Relaxed surfaces of Cs2CaHgF6 (Fm-3m)

Miller indices refer to the conventional cell with roughly a = 9.1 Å. A slab's termination, or an adsorbate's site, needn't be the most stable one. Unless it was free, the lattice is the bulk crystal's, which may come from another functional.

A (100) slab (3 Ca, 6 Cs, 18 F and 3 Hg atoms), relaxed in r2SCAN+rVV10 with the first 10 atoms held:
30
Lattice="6.3952 0 0 0 6.3952 0 0 0 27.72" pbc="T T F"
Cs 3.198 0 12.747
Cs 0 3.198 12.747
F 3.198 3.198 12.712
F 0 0 12.781
Ca 0 0 15.008
F 1.574 1.574 15.008
F 4.821 1.574 15.008
Hg 3.198 3.198 15.008
F 1.574 4.821 15.008
F 4.821 4.821 15.008
F 0 0 8.243
F 3.198 3.198 8.266
Cs 3.198 0 8.369
Cs 0 3.198 8.369
Hg 0 0 10.485
F 1.63 1.63 10.501
F 4.765 1.63 10.501
Ca 3.198 3.198 10.466
F 1.63 4.765 10.501
F 4.765 4.765 10.501
F 0 0 17.213
Cs 3.198 0 17.297
Cs 0 3.198 17.297
F 3.198 3.198 17.345
Hg 0 0 19.52
F 1.604 1.604 19.527
F 4.792 1.604 19.527
Ca 3.198 3.198 19.517
F 1.604 4.792 19.527
F 4.792 4.792 19.527

A (110) slab (4 Ca, 8 Cs, 24 F and 4 Hg atoms), relaxed in r2SCAN+rVV10:
40
Lattice="6.3952 0 0 0 9.0442 0 0 0 29.2195" pbc="T T F"
F 4.803 0 8.504
F 1.141 4.522 8.682
Cs 6.274 2.227 9.791
Cs 6.274 6.817 9.791
Hg 3.213 0 9.853
F 3.08 2.326 9.915
Ca 2.911 4.522 9.86
F 3.08 6.718 9.915
F 1.51 0 11.219
F 4.784 4.522 11.181
F 4.749 0 11.624
F 1.7 4.522 11.659
Ca 0.053 0 13.008
F 0.004 2.226 12.984
Cs 3.201 2.261 13.033
Hg 6.294 4.522 12.997
F 0.004 6.818 12.984
Cs 3.201 6.783 13.033
F 1.723 0 14.47
F 4.633 4.522 14.538
F 4.959 0 14.682
F 1.475 4.522 14.749
Hg 3.299 0 16.223
F 3.194 2.296 16.235
Cs 6.392 2.261 16.186
Ca 3.145 4.522 16.211
F 3.194 6.748 16.235
Cs 6.392 6.783 16.186
F 1.498 0 17.561
F 4.844 4.522 17.596
F 4.808 0 18.039
F 1.688 4.522 18.001
F 0.117 2.196 19.304
F 0.117 6.848 19.304
Ca 0.286 0 19.36
Cs 3.319 2.295 19.429
Hg 6.38 4.522 19.366
Cs 3.319 6.749 19.429
F 2.057 0 20.538
F 4.79 4.522 20.715

A (100) slab (3 Ca, 6 Cs, 18 F and 3 Hg atoms), relaxed in r2SCAN+rVV10:
30
Lattice="6.3952 0 0 0 6.3952 0 0 0 29.9464" pbc="T T F"
F 0 0 8.186
Cs 3.198 0 8.267
Ca 0 0 10.308
F 1.696 1.543 10.423
F 4.699 1.543 10.423
F 1.696 4.852 10.423
F 4.699 4.852 10.423
Hg 3.198 3.198 10.506
F 0 0 12.615
Cs 3.198 0 12.738
Cs 0 3.198 12.67
F 3.198 3.198 12.783
Hg 0 0 14.973
F 1.607 1.627 14.973
F 4.788 1.627 14.973
Ca 3.198 3.198 14.973
F 1.607 4.768 14.973
F 4.788 4.768 14.973
Cs 3.198 0 17.208
F 3.198 3.198 17.163
F 0 0 17.331
Cs 0 3.198 17.276
Hg 3.198 3.198 19.44
F 1.696 1.543 19.523
F 4.699 1.543 19.523
F 1.696 4.852 19.523
F 4.699 4.852 19.523
Ca 0 0 19.638
Cs 3.198 0 21.68
F 0 0 21.761

A (210) slab (6 Ca, 12 Cs, 36 F and 6 Hg atoms), relaxed in r2SCAN+rVV10:
60
Lattice="9.0442 0 0 -4.5221 10.1118 0 0 0 28.5451" pbc="T T F"
F 0.087 2.235 8.421
Cs 2.265 7.408 8.354
F 2.487 4.391 8.613
F 6.632 3.922 9.12
Hg 0.047 4.106 9.207
Ca 4.51 4.13 9.318
F 4.338 9.11 9.335
F 0.22 9.249 9.343
F 0.096 6.028 10.036
Cs 2.122 0.782 10.094
Cs 6.904 1.02 10.243
F 4.411 5.957 10.353
F 4.305 2.815 10.992
Ca -0.025 8.1 11.177
F 2.192 7.969 11.304
Hg 4.533 8.105 11.266
F 0.053 3.153 11.382
F -2.216 8.08 11.382
F -0.003 0.091 12.308
Cs -2.231 5.088 12.255
Cs 2.229 5.068 12.319
F 0.008 10.026 12.321
Hg 4.509 1.981 13.226
F 6.796 2.083 13.223
F -0.017 6.988 13.157
F 2.229 2.039 13.302
Ca -0.003 2.06 13.298
F 4.553 7.067 13.271
F 4.545 4.077 14.134
Cs -2.255 9.112 14.294
Cs 2.255 9.09 14.252
F -0.023 4.012 14.411
Ca 4.526 6.03 15.247
F 2.293 6.051 15.243
F -0.031 1.022 15.274
F -2.274 6.006 15.322
Hg 0.014 6.108 15.319
F 4.539 1.101 15.388
Cs 2.293 3.021 16.226
F 4.525 7.999 16.237
F -0.008 8.175 16.224
Cs 6.753 3.001 16.29
F 6.738 0.009 17.163
F 2.33 0.121 17.241
F 4.469 4.936 17.163
Hg 4.511 10.096 17.279
Ca 0.025 10.101 17.368
F 0.217 5.275 17.553
F 0.111 2.133 18.192
Cs -2.382 7.069 18.303
F 4.426 2.061 18.509
Cs 2.4 7.308 18.451
Ca 0.012 3.959 19.227
F -0.22 8.952 19.202
F 4.706 9.091 19.211
Hg 4.475 3.983 19.339
F 6.935 4.167 19.425
F 2.035 3.698 19.932
F 4.435 5.854 20.124
Cs 2.257 0.682 20.191

A (211) slab (6 Ca, 12 Cs, 36 F and 6 Hg atoms), relaxed in r2SCAN+rVV10:
60
Lattice="6.3952 0 0 0 15.6651 0 0 0 27.4852" pbc="T T F"
F 2.977 3.747 7.706
F 2.09 11.741 8.244
Cs 3.07 1.294 9.013
Ca 3.116 5.198 9.157
Hg 3.24 13.061 9.195
F 6.219 1.466 9.315
Cs 3.097 9.168 9.316
F 6.184 9.342 9.373
F 4.723 6.412 9.893
F 1.597 6.494 9.942
F 4.668 14.305 9.964
F 1.585 14.383 10.153
F 3.134 3.833 10.837
Ca 6.319 0.003 10.873
Cs 6.323 3.837 10.941
Hg 6.314 7.844 10.898
Cs 0.047 11.71 11.04
F 3.271 11.674 11.111
F 4.685 1.177 11.907
F 1.46 1.257 11.912
F 1.609 9.15 12.007
F 4.68 9.09 12.077
F 6.338 6.487 12.665
F 6.248 14.34 12.715
Hg 3.124 2.545 12.81
Cs 3.145 6.537 12.812
Ca 3.16 10.428 12.95
Cs 3.092 14.375 12.883
F 1.542 3.956 13.626
F 4.768 3.92 13.667
F 1.571 11.745 13.819
F 4.74 11.709 13.859
Ca 6.358 5.237 14.535
Cs 6.29 1.29 14.602
Cs 6.342 9.128 14.673
Hg 6.322 13.12 14.675
F 3.051 1.325 14.77
F 3.141 9.178 14.82
F 1.482 6.575 15.408
F 4.806 6.515 15.478
F 4.657 14.408 15.573
F 1.488 14.489 15.578
F 0.073 3.991 16.374
Cs 3.245 3.955 16.445
Cs 3.126 11.828 16.545
Hg 3.117 7.821 16.587
F 6.332 11.832 16.648
Ca 3.122 15.662 16.612
F 4.783 1.282 17.332
F 1.47 1.36 17.521
F 4.794 9.171 17.543
F 1.526 9.253 17.592
F 2.987 6.323 18.113
Cs 6.295 6.497 18.169
F 3.022 14.199 18.17
Hg 0.043 2.604 18.29
Ca 6.314 10.467 18.328
Cs 6.268 14.371 18.472
F 5.287 3.924 19.241
F 6.175 11.918 19.779
